Relaxed structures: bilayer LiNH3I

The layers stand free in vacuum.

One layer alone (6 H, 2 I, 2 Li and 2 N atoms), relaxed in r2SCAN+rVV10:
12
Lattice="4.5754 0 0 0 5.8081 0 0 0 29.16" pbc="T T F"
H 1.52 2.785 15.047
H 4.467 2.761 15.016
N 0.693 2.845 15.632
H 0.672 3.795 15.993
I 2.978 5.701 16.713
Li 0.69 1.469 17.105
Li 2.977 4.363 19.154
I 0.689 2.808 19.543
H 3.761 0.579 20.523
H 2.15 0.534 20.565
N 2.974 5.746 20.607
H 3.01 5.354 21.541
